Relaxed structures from a DFT study of a neutral As atom on Si's site in H-covered Si(001)-2×1, strained by +3.0% in its plane

They can include metastable forms and reference structures, such as a clean host or a free molecule. Learned potentials proposed many of the starting structures, and made any amorphous part.

A slab (AsH48Si223, net moment 0.8 μB), relaxed in r2SCAN+rVV10 with the first 64 atoms held:
272
Lattice="15.836 0 0 0 15.836 0 0 0 32.5" pbc="T T F"
H 1.154 1.98 6
H 2.805 1.98 6
H 5.113 1.98 6
H 6.764 1.98 6
H 9.072 1.98 6
H 10.723 1.98 6
H 13.031 1.98 6
H 14.682 1.98 6
H 1.154 5.939 6
H 2.805 5.939 6
H 5.113 5.939 6
H 6.764 5.939 6
H 9.072 5.939 6
H 10.723 5.939 6
H 13.031 5.939 6
H 14.682 5.939 6
H 1.154 9.898 6
H 2.805 9.898 6
H 5.113 9.898 6
H 6.764 9.898 6
H 9.072 9.898 6
H 10.723 9.898 6
H 13.031 9.898 6
H 14.682 9.898 6
H 1.154 13.857 6
H 2.805 13.857 6
H 5.113 13.857 6
H 6.764 13.857 6
H 9.072 13.857 6
H 10.723 13.857 6
H 13.031 13.857 6
H 14.682 13.857 6
Si 0 1.98 6.942
Si 3.959 1.98 6.942
Si 7.918 1.98 6.942
Si 11.877 1.98 6.942
Si 0 5.939 6.942
Si 3.959 5.939 6.942
Si 7.918 5.939 6.942
Si 11.877 5.939 6.942
Si 0 9.898 6.942
Si 3.959 9.898 6.942
Si 7.918 9.898 6.942
Si 11.877 9.898 6.942
Si 0 13.857 6.942
Si 3.959 13.857 6.942
Si 7.918 13.857 6.942
Si 11.877 13.857 6.942
Si 0 0 8.273
Si 3.959 0 8.273
Si 7.918 0 8.273
Si 11.877 0 8.273
Si 0 3.959 8.273
Si 3.959 3.959 8.273
Si 7.918 3.959 8.273
Si 11.877 3.959 8.273
Si 0 7.918 8.273
Si 3.959 7.918 8.273
Si 7.918 7.918 8.273
Si 11.877 7.918 8.273
Si 0 11.877 8.273
Si 3.959 11.877 8.273
Si 7.918 11.877 8.273
Si 11.877 11.877 8.273
Si 1.98 0.001 9.598
Si 5.939 0 9.604
Si 9.897 0 9.597
Si 13.856 0.001 9.604
Si 1.98 3.959 9.597
Si 5.939 3.958 9.603
Si 9.897 3.958 9.597
Si 13.856 3.959 9.604
Si 1.98 7.918 9.597
Si 5.939 7.919 9.603
Si 9.897 7.919 9.596
Si 13.856 7.918 9.604
Si 1.98 11.876 9.598
Si 5.939 11.877 9.604
Si 9.897 11.877 9.597
Si 13.856 11.877 9.604
Si 1.98 1.981 10.922
Si 5.938 1.98 10.933
Si 9.898 1.98 10.921
Si 13.857 1.98 10.934
Si 1.979 5.938 10.92
Si 5.938 5.939 10.931
Si 9.899 5.939 10.918
Si 13.857 5.939 10.933
Si 1.98 9.896 10.922
Si 5.938 9.897 10.933
Si 9.898 9.897 10.92
Si 13.856 9.897 10.934
Si 1.98 13.856 10.92
Si 5.938 13.857 10.933
Si 9.898 13.857 10.92
Si 13.857 13.857 10.933
Si 7.926 5.938 12.249
Si 0.008 1.979 12.255
Si 3.953 1.979 12.256
Si 7.926 1.976 12.253
Si 11.868 1.978 12.256
Si 0.008 5.938 12.254
Si 3.952 5.939 12.253
Si 11.869 5.939 12.252
Si 0.008 9.898 12.254
Si 3.953 9.898 12.257
Si 7.926 9.901 12.253
Si 11.868 9.899 12.256
Si 0.008 13.856 12.253
Si 3.951 13.857 12.254
Si 7.926 13.856 12.253
Si 11.869 13.857 12.253
Si 0.011 -0.001 13.579
Si 3.946 0 13.58
Si 7.929 -0.001 13.58
Si 11.868 -0.001 13.58
Si 0.011 3.959 13.579
Si 3.944 3.964 13.581
Si 7.929 3.96 13.574
Si 11.87 3.963 13.58
Si 0.011 7.918 13.579
Si 3.945 7.914 13.581
Si 7.93 7.917 13.574
Si 11.871 7.915 13.58
Si 0.011 11.877 13.579
Si 3.946 11.878 13.58
Si 7.929 11.878 13.58
Si 11.868 11.878 13.58
Si 1.978 -0.001 14.929
Si 13.858 -0.001 14.88
Si 5.943 3.945 14.875
Si 9.895 3.944 14.924
Si 1.977 3.958 14.931
Si 13.858 3.958 14.882
Si 1.977 7.919 14.931
Si 5.943 7.932 14.875
Si 9.895 7.933 14.924
Si 13.859 7.919 14.882
Si 1.978 11.878 14.929
Si 5.938 11.881 14.878
Si 9.898 11.881 14.927
Si 13.857 11.878 14.88
Si 5.938 15.832 14.878
Si 9.898 15.832 14.927
Si 5.931 1.973 16.198
Si 13.86 1.978 16.196
Si 5.871 5.939 16.164
Si 9.966 5.939 16.231
Si 13.864 5.939 16.192
Si 5.931 9.904 16.198
Si 13.86 9.899 16.196
Si 5.935 13.857 16.197
Si 13.858 13.857 16.196
Si 1.976 1.978 16.266
Si 9.904 1.973 16.269
Si 1.971 5.939 16.263
Si 1.976 9.899 16.266
Si 9.905 9.904 16.269
Si 1.977 13.857 16.266
Si 9.9 13.857 16.268
Si 7.88 1.967 17.538
As 7.878 5.939 17.547
Si 7.881 9.91 17.538
Si 7.879 13.857 17.549
Si 3.99 1.976 17.555
Si 11.921 1.976 17.555
Si 15.798 1.979 17.556
Si 3.974 5.939 17.569
Si 11.939 5.939 17.57
Si 15.797 5.939 17.557
Si 3.991 9.901 17.555
Si 11.921 9.901 17.555
Si 15.798 9.898 17.556
Si 3.993 13.857 17.553
Si 11.917 13.856 17.554
Si 15.798 13.857 17.555
Si 15.784 -0.001 18.882
Si 7.87 3.909 18.92
Si 4 3.954 18.881
Si 11.941 3.953 18.882
Si 15.784 3.958 18.881
Si 4.001 7.923 18.881
Si 11.941 7.924 18.882
Si 15.784 7.918 18.881
Si 7.87 7.968 18.92
Si 4.006 11.879 18.882
Si 7.866 11.881 18.886
Si 11.932 11.879 18.883
Si 15.784 11.878 18.882
Si 4.006 15.834 18.882
Si 7.866 15.832 18.886
Si 11.932 15.834 18.883
Si 1.977 -0.001 20.094
Si 1.974 3.959 20.095
Si 9.915 3.967 20.094
Si 1.974 7.918 20.095
Si 9.916 7.91 20.094
Si 1.977 11.878 20.093
Si 9.899 11.879 20.089
Si 9.899 15.834 20.088
Si 5.935 -0.001 20.312
Si 13.859 -0.001 20.316
Si 5.92 3.967 20.318
Si 13.863 3.959 20.319
Si 5.921 7.91 20.318
Si 13.864 7.918 20.319
Si 5.935 11.879 20.312
Si 13.859 11.878 20.316
Si 1.977 1.979 21.373
Si 9.892 1.976 21.368
Si 1.977 5.938 21.374
Si 9.896 5.938 21.381
Si 1.977 9.898 21.373
Si 9.892 9.9 21.368
Si 1.979 13.857 21.375
Si 9.896 13.857 21.373
Si 5.939 1.977 21.682
Si 13.858 1.978 21.686
Si 5.936 5.939 21.694
Si 13.859 5.939 21.688
Si 5.939 9.901 21.682
Si 13.858 9.899 21.686
Si 5.937 13.857 21.685
Si 13.858 13.856 21.688
Si 0.135 1.979 22.869
Si 3.823 1.982 22.863
Si 8.05 1.981 22.862
Si 11.741 1.982 22.86
Si 0.135 5.938 22.87
Si 3.82 5.938 22.868
Si 8.05 5.938 22.87
Si 11.745 5.938 22.868
Si 0.135 9.897 22.869
Si 3.823 9.895 22.862
Si 8.05 9.896 22.862
Si 11.741 9.894 22.86
Si 0.136 13.857 22.87
Si 3.825 13.856 22.865
Si 8.05 13.856 22.863
Si 11.743 13.856 22.864
Si 0.774 0 24.041
Si 3.193 0.001 24.038
Si 8.685 0 24.036
Si 11.102 0.002 24.033
Si 0.772 3.958 24.042
Si 3.189 3.958 24.041
Si 8.687 3.957 24.039
Si 11.104 3.958 24.038
Si 0.772 7.918 24.042
Si 3.19 7.919 24.041
Si 8.687 7.92 24.039
Si 11.104 7.919 24.038
Si 0.775 11.876 24.041
Si 3.193 11.876 24.038
Si 8.685 11.877 24.035
Si 11.102 11.875 24.032
H 3.691 0.005 25.446
H 8.189 0.006 25.444
H 11.599 0.01 25.442
H 3.688 3.958 25.449
H 8.189 3.957 25.448
H 11.6 3.957 25.447
H 3.688 7.919 25.449
H 8.189 7.919 25.448
H 11.6 7.92 25.447
H 3.691 11.872 25.446
H 8.189 11.87 25.444
H 11.599 11.866 25.442
H 0.285 0.002 25.453
H 0.279 3.959 25.452
H 0.279 7.917 25.452
H 0.285 11.874 25.453

A slab (AsH48Si223, net moment 0.9 μB), relaxed in r2SCAN+rVV10 with the first 64 atoms held:
272
Lattice="15.836 0 0 0 15.836 0 0 0 32.5" pbc="T T F"
H 1.154 1.98 6
H 2.805 1.98 6
H 5.113 1.98 6
H 6.764 1.98 6
H 9.072 1.98 6
H 10.723 1.98 6
H 13.031 1.98 6
H 14.682 1.98 6
H 1.154 5.939 6
H 2.805 5.939 6
H 5.113 5.939 6
H 6.764 5.939 6
H 9.072 5.939 6
H 10.723 5.939 6
H 13.031 5.939 6
H 14.682 5.939 6
H 1.154 9.898 6
H 2.805 9.898 6
H 5.113 9.898 6
H 6.764 9.898 6
H 9.072 9.898 6
H 10.723 9.898 6
H 13.031 9.898 6
H 14.682 9.898 6
H 1.154 13.857 6
H 2.805 13.857 6
H 5.113 13.857 6
H 6.764 13.857 6
H 9.072 13.857 6
H 10.723 13.857 6
H 13.031 13.857 6
H 14.682 13.857 6
Si 0 1.98 6.942
Si 3.959 1.98 6.942
Si 7.918 1.98 6.942
Si 11.877 1.98 6.942
Si 0 5.939 6.942
Si 3.959 5.939 6.942
Si 7.918 5.939 6.942
Si 11.877 5.939 6.942
Si 0 9.898 6.942
Si 3.959 9.898 6.942
Si 7.918 9.898 6.942
Si 11.877 9.898 6.942
Si 0 13.857 6.942
Si 3.959 13.857 6.942
Si 7.918 13.857 6.942
Si 11.877 13.857 6.942
Si 0 0 8.273
Si 3.959 0 8.273
Si 7.918 0 8.273
Si 11.877 0 8.273
Si 0 3.959 8.273
Si 3.959 3.959 8.273
Si 7.918 3.959 8.273
Si 11.877 3.959 8.273
Si 0 7.918 8.273
Si 3.959 7.918 8.273
Si 7.918 7.918 8.273
Si 11.877 7.918 8.273
Si 0 11.877 8.273
Si 3.959 11.877 8.273
Si 7.918 11.877 8.273
Si 11.877 11.877 8.273
Si 1.979 0 9.596
Si 5.939 0 9.602
Si 9.897 0 9.595
Si 13.857 0 9.602
Si 1.979 3.958 9.596
Si 5.941 3.955 9.604
Si 9.895 3.955 9.597
Si 13.857 3.958 9.602
Si 1.979 7.918 9.596
Si 5.939 7.918 9.598
Si 9.897 7.918 9.591
Si 13.857 7.918 9.603
Si 1.979 11.878 9.595
Si 5.941 11.881 9.604
Si 9.895 11.881 9.597
Si 13.857 11.878 9.603
Si 1.978 1.979 10.919
Si 5.936 1.978 10.935
Si 9.9 1.978 10.922
Si 13.858 1.979 10.932
Si 1.974 5.938 10.917
Si 5.922 5.944 10.93
Si 9.914 5.944 10.918
Si 13.861 5.938 10.93
Si 1.975 9.898 10.917
Si 5.922 9.892 10.93
Si 9.914 9.892 10.918
Si 13.861 9.898 10.93
Si 1.978 13.857 10.919
Si 5.936 13.858 10.935
Si 9.9 13.858 10.922
Si 13.858 13.857 10.932
Si 3.949 1.978 12.25
Si 7.926 1.975 12.245
Si 7.925 5.883 12.214
Si 7.925 9.953 12.214
Si 3.949 13.859 12.25
Si 7.926 13.861 12.245
Si 0.008 1.979 12.25
Si 11.873 1.978 12.25
Si 0.008 5.937 12.251
Si 3.941 5.933 12.251
Si 11.879 5.933 12.252
Si 0.008 9.898 12.251
Si 3.942 9.903 12.251
Si 11.88 9.903 12.252
Si 0.008 13.857 12.25
Si 11.872 13.859 12.25
Si 0.011 0 13.577
Si 3.947 0 13.578
Si 7.929 0 13.581
Si 11.869 0 13.579
Si 7.929 3.943 13.594
Si 0.011 3.958 13.576
Si 3.944 3.955 13.578
Si 11.871 3.955 13.578
Si 0.011 7.918 13.574
Si 3.928 7.918 13.563
As 7.929 7.918 13.582
Si 11.888 7.918 13.564
Si 0.011 11.878 13.576
Si 3.944 11.881 13.578
Si 7.929 11.893 13.594
Si 11.871 11.881 13.578
Si 1.979 0 14.925
Si 5.937 0 14.876
Si 9.9 0 14.924
Si 13.858 0 14.877
Si 1.977 3.957 14.926
Si 5.933 3.951 14.877
Si 9.903 3.952 14.925
Si 13.86 3.957 14.878
Si 1.973 7.918 14.929
Si 5.874 7.918 14.913
Si 13.864 7.918 14.881
Si 1.977 11.879 14.926
Si 5.933 11.885 14.877
Si 9.904 11.885 14.925
Si 13.86 11.879 14.878
Si 9.966 7.918 14.961
Si 5.939 1.975 16.195
Si 13.858 1.978 16.192
Si 5.944 5.924 16.197
Si 13.858 5.937 16.19
Si 5.944 9.912 16.197
Si 13.858 9.899 16.19
Si 5.939 13.861 16.195
Si 13.857 13.858 16.192
Si 1.979 1.978 16.261
Si 9.898 1.975 16.264
Si 1.979 5.937 16.259
Si 9.893 5.924 16.267
Si 1.979 9.899 16.259
Si 9.893 9.912 16.266
Si 1.979 13.858 16.261
Si 9.898 13.861 16.264
Si 3.995 1.978 17.552
Si 7.881 1.979 17.553
Si 11.916 1.978 17.552
Si 15.799 1.979 17.552
Si 3.994 5.943 17.551
Si 7.881 5.939 17.56
Si 11.918 5.942 17.551
Si 15.799 5.939 17.552
Si 3.994 9.894 17.551
Si 7.881 9.897 17.56
Si 11.918 9.893 17.551
Si 15.799 9.898 17.552
Si 3.995 13.858 17.552
Si 7.881 13.858 17.553
Si 11.916 13.858 17.552
Si 15.799 13.857 17.552
Si 4.01 0 18.877
Si 7.868 0 18.878
Si 11.927 0 18.877
Si 15.786 0 18.877
Si 4.012 3.958 18.874
Si 7.868 3.956 18.878
Si 11.926 3.958 18.874
Si 15.786 3.959 18.876
Si 4.011 7.918 18.878
Si 7.868 7.918 18.882
Si 11.927 7.918 18.878
Si 15.786 7.918 18.876
Si 4.012 11.878 18.874
Si 7.868 11.88 18.878
Si 11.926 11.878 18.874
Si 15.786 11.877 18.876
Si 1.98 0 20.091
Si 9.898 0 20.092
Si 1.981 3.961 20.089
Si 9.898 3.96 20.092
Si 1.98 7.918 20.091
Si 9.899 7.918 20.095
Si 1.981 11.875 20.089
Si 9.898 11.876 20.092
Si 5.939 0 20.313
Si 13.857 0 20.312
Si 5.939 3.96 20.312
Si 13.857 3.96 20.31
Si 5.938 7.918 20.315
Si 13.858 7.918 20.312
Si 5.939 11.876 20.312
Si 13.857 11.876 20.31
Si 1.982 1.981 21.371
Si 9.898 1.98 21.373
Si 1.981 5.938 21.373
Si 9.898 5.938 21.375
Si 1.981 9.897 21.373
Si 9.898 9.898 21.375
Si 1.982 13.855 21.371
Si 9.898 13.857 21.373
Si 5.939 1.98 21.683
Si 13.856 1.981 21.682
Si 5.939 5.938 21.685
Si 13.857 5.938 21.683
Si 5.939 9.898 21.685
Si 13.856 9.898 21.683
Si 5.939 13.856 21.683
Si 13.856 13.856 21.682
Si 0.134 1.981 22.862
Si 3.826 1.98 22.865
Si 8.052 1.98 22.866
Si 11.744 1.98 22.865
Si 0.134 5.938 22.864
Si 3.826 5.938 22.866
Si 8.052 5.938 22.867
Si 11.744 5.938 22.866
Si 0.134 9.897 22.864
Si 3.826 9.897 22.866
Si 8.052 9.897 22.867
Si 11.744 9.897 22.866
Si 0.134 13.855 22.862
Si 3.826 13.855 22.865
Si 8.052 13.856 22.865
Si 11.744 13.856 22.865
Si 0.77 0 24.036
Si 3.189 0 24.038
Si 8.689 0 24.04
Si 11.107 0 24.039
Si 0.771 3.959 24.039
Si 3.189 3.959 24.041
Si 8.689 3.959 24.042
Si 11.107 3.959 24.041
Si 0.771 7.918 24.04
Si 3.189 7.918 24.041
Si 8.689 7.918 24.042
Si 11.107 7.918 24.041
Si 0.77 11.877 24.039
Si 3.189 11.877 24.041
Si 8.689 11.877 24.042
Si 11.107 11.877 24.041
H 0.274 -0.001 25.445
H 3.683 0 25.448
H 8.193 -0.001 25.449
H 11.603 0 25.449
H 0.274 3.959 25.448
H 0.275 7.918 25.448
H 0.273 11.876 25.448
H 3.685 3.959 25.45
H 8.193 3.958 25.451
H 11.604 3.959 25.45
H 3.684 7.918 25.45
H 8.193 7.917 25.451
H 11.603 7.918 25.45
H 3.684 11.876 25.45
H 8.193 11.876 25.451
H 11.603 11.876 25.45

A slab (AsH47Si223), relaxed in r2SCAN+rVV10 with the first 64 atoms held:
271
Lattice="15.836 0 0 0 15.836 0 0 0 32.5" pbc="T T F"
H 1.154 1.98 6
H 2.805 1.98 6
H 5.113 1.98 6
H 6.764 1.98 6
H 9.072 1.98 6
H 10.723 1.98 6
H 13.031 1.98 6
H 14.682 1.98 6
H 1.154 5.939 6
H 2.805 5.939 6
H 5.113 5.939 6
H 6.764 5.939 6
H 9.072 5.939 6
H 10.723 5.939 6
H 13.031 5.939 6
H 14.682 5.939 6
H 1.154 9.898 6
H 2.805 9.898 6
H 5.113 9.898 6
H 6.764 9.898 6
H 9.072 9.898 6
H 10.723 9.898 6
H 13.031 9.898 6
H 14.682 9.898 6
H 1.154 13.857 6
H 2.805 13.857 6
H 5.113 13.857 6
H 6.764 13.857 6
H 9.072 13.857 6
H 10.723 13.857 6
H 13.031 13.857 6
H 14.682 13.857 6
Si 0 1.98 6.942
Si 3.959 1.98 6.942
Si 7.918 1.98 6.942
Si 11.877 1.98 6.942
Si 0 5.939 6.942
Si 3.959 5.939 6.942
Si 7.918 5.939 6.942
Si 11.877 5.939 6.942
Si 0 9.898 6.942
Si 3.959 9.898 6.942
Si 7.918 9.898 6.942
Si 11.877 9.898 6.942
Si 0 13.857 6.942
Si 3.959 13.857 6.942
Si 7.918 13.857 6.942
Si 11.877 13.857 6.942
Si 0 0 8.273
Si 3.959 0 8.273
Si 7.918 0 8.273
Si 11.877 0 8.273
Si 0 3.959 8.273
Si 3.959 3.959 8.273
Si 7.918 3.959 8.273
Si 11.877 3.959 8.273
Si 0 7.918 8.273
Si 3.959 7.918 8.273
Si 7.918 7.918 8.273
Si 11.877 7.918 8.273
Si 0 11.877 8.273
Si 3.959 11.877 8.273
Si 7.918 11.877 8.273
Si 11.877 11.877 8.273
Si 1.98 0 9.597
Si 5.938 0 9.604
Si 9.897 0 9.597
Si 13.857 0 9.604
Si 1.98 3.959 9.597
Si 5.938 3.959 9.604
Si 9.898 3.959 9.598
Si 13.857 3.959 9.604
Si 1.979 7.918 9.597
Si 5.938 7.918 9.604
Si 9.898 7.918 9.597
Si 13.857 7.918 9.604
Si 1.979 11.877 9.597
Si 5.938 11.877 9.604
Si 9.898 11.877 9.598
Si 13.857 11.877 9.604
Si 1.98 1.979 10.922
Si 5.938 1.979 10.935
Si 9.898 1.979 10.923
Si 13.857 1.979 10.935
Si 1.98 5.938 10.922
Si 5.938 5.938 10.935
Si 9.898 5.938 10.923
Si 13.857 5.938 10.935
Si 1.98 9.898 10.922
Si 5.938 9.898 10.935
Si 9.898 9.898 10.923
Si 13.857 9.898 10.935
Si 1.98 13.857 10.922
Si 5.938 13.857 10.935
Si 9.897 13.857 10.923
Si 13.857 13.857 10.935
Si 0.008 1.979 12.256
Si 3.951 1.979 12.256
Si 7.925 1.979 12.257
Si 11.87 1.979 12.256
Si 0.008 5.938 12.256
Si 3.952 5.939 12.257
Si 7.925 5.938 12.257
Si 11.87 5.939 12.257
Si 0.008 9.898 12.257
Si 3.951 9.898 12.257
Si 7.925 9.898 12.257
Si 11.87 9.898 12.257
Si 0.008 13.857 12.256
Si 3.951 13.857 12.257
Si 7.925 13.857 12.257
Si 11.87 13.857 12.256
Si 0.012 0 13.586
Si 3.948 0 13.585
Si 7.928 0 13.586
Si 11.867 0 13.585
Si 0.011 3.958 13.584
Si 3.948 3.959 13.585
Si 7.928 3.958 13.585
Si 11.867 3.959 13.585
Si 0.011 7.918 13.584
Si 3.948 7.918 13.585
Si 7.928 7.918 13.585
Si 11.867 7.918 13.585
Si 0.011 11.878 13.584
Si 3.948 11.878 13.585
Si 7.928 11.877 13.585
Si 11.867 11.878 13.585
Si 1.981 0 14.941
Si 5.937 0 14.89
Si 9.897 0 14.937
Si 13.858 0 14.889
Si 1.979 3.958 14.937
Si 5.938 3.958 14.889
Si 9.898 3.958 14.936
Si 13.857 3.958 14.889
Si 1.98 7.918 14.937
Si 5.938 7.918 14.889
Si 9.898 7.918 14.936
Si 13.857 7.918 14.889
Si 1.979 11.878 14.937
Si 5.938 11.878 14.889
Si 9.897 11.878 14.936
Si 13.857 11.878 14.889
Si 5.937 1.979 16.208
Si 13.858 1.978 16.207
Si 5.937 5.938 16.206
Si 13.858 5.937 16.205
Si 5.937 9.898 16.206
Si 13.858 9.899 16.205
Si 5.937 13.857 16.208
Si 13.858 13.857 16.208
Si 1.98 1.981 16.28
Si 9.897 1.979 16.276
Si 1.979 5.938 16.275
Si 9.898 5.938 16.273
Si 1.979 9.898 16.275
Si 9.898 9.898 16.273
Si 1.98 13.855 16.28
Si 9.897 13.857 16.276
Si 3.998 1.982 17.574
Si 7.88 1.979 17.569
Si 11.915 1.977 17.568
Si 15.799 1.98 17.573
Si 3.995 5.938 17.569
Si 7.881 5.937 17.566
Si 11.915 5.936 17.565
Si 15.799 5.938 17.57
Si 3.995 9.898 17.569
Si 7.88 9.899 17.566
Si 11.915 9.9 17.565
Si 15.799 9.898 17.57
Si 3.998 13.854 17.574
Si 7.88 13.858 17.569
Si 11.915 13.858 17.569
Si 15.799 13.856 17.573
Si 4.009 0 18.9
Si 7.866 0 18.899
Si 11.926 0 18.9
Si 15.784 0 18.901
Si 4.013 3.963 18.904
Si 7.867 3.958 18.896
Si 11.929 3.957 18.895
Si 15.785 3.961 18.902
Si 4.007 7.918 18.895
Si 7.866 7.918 18.891
Si 11.931 7.918 18.888
Si 15.786 7.918 18.898
Si 4.013 11.873 18.904
Si 7.867 11.878 18.896
Si 11.929 11.879 18.895
Si 15.784 11.875 18.902
Si 1.979 0 20.115
Si 9.895 0 20.117
Si 1.98 3.96 20.116
Si 9.898 3.952 20.106
Si 1.979 7.918 20.114
Si 9.901 7.918 20.095
Si 1.98 11.876 20.116
Si 9.898 11.884 20.106
Si 5.938 0 20.336
Si 13.854 0 20.338
Si 5.945 3.965 20.343
Si 13.854 3.961 20.338
Si 5.936 7.918 20.327
Si 13.854 7.918 20.332
Si 5.945 11.872 20.343
Si 13.853 11.875 20.338
Si 1.978 1.98 21.4
Si 9.894 1.98 21.4
Si 1.98 5.94 21.401
Si 9.902 5.94 21.374
Si 1.979 9.896 21.401
Si 9.902 9.896 21.374
Si 1.978 13.856 21.399
Si 9.894 13.856 21.4
Si 5.938 1.981 21.709
Si 13.853 1.98 21.711
Si 13.85 5.944 21.71
Si 5.945 5.953 21.714
Si 5.945 9.883 21.714
Si 13.849 9.892 21.71
Si 5.938 13.855 21.709
Si 13.853 13.855 21.711
Si 0.132 1.98 22.892
Si 3.825 1.98 22.891
Si 8.048 1.989 22.893
Si 11.738 1.981 22.894
Si 0.13 5.94 22.892
Si 3.827 5.942 22.894
Si 11.725 5.937 22.882
Si 8.08 5.981 22.866
Si 0.13 9.896 22.892
Si 3.827 9.894 22.894
Si 8.08 9.855 22.866
Si 11.725 9.899 22.882
Si 8.048 13.847 22.893
Si 0.132 13.856 22.892
Si 3.825 13.856 22.891
Si 11.738 13.855 22.894
Si 11.034 7.918 24.032
Si 0.769 0 24.067
Si 3.188 0 24.066
Si 8.683 0 24.067
Si 11.102 0 24.067
Si 0.769 3.96 24.066
Si 3.189 3.96 24.067
Si 8.677 3.986 24.059
Si 11.095 3.962 24.064
Si 0.768 7.918 24.07
Si 3.186 7.918 24.072
Si 0.77 11.876 24.066
Si 3.189 11.876 24.067
Si 8.677 11.85 24.059
Si 11.095 11.874 24.064
As 8.584 7.918 24.274
H 11.513 7.918 25.446
H 0.275 -0.001 25.476
H 3.684 0 25.476
H 8.189 -0.001 25.477
H 11.597 0 25.477
H 0.276 3.96 25.476
H 3.682 3.959 25.477
H 8.177 3.993 25.467
H 11.595 3.972 25.471
H 0.271 7.918 25.479
H 3.681 7.918 25.481
H 8.177 11.842 25.467
H 0.276 11.875 25.476
H 3.682 11.877 25.477
H 11.595 11.863 25.472
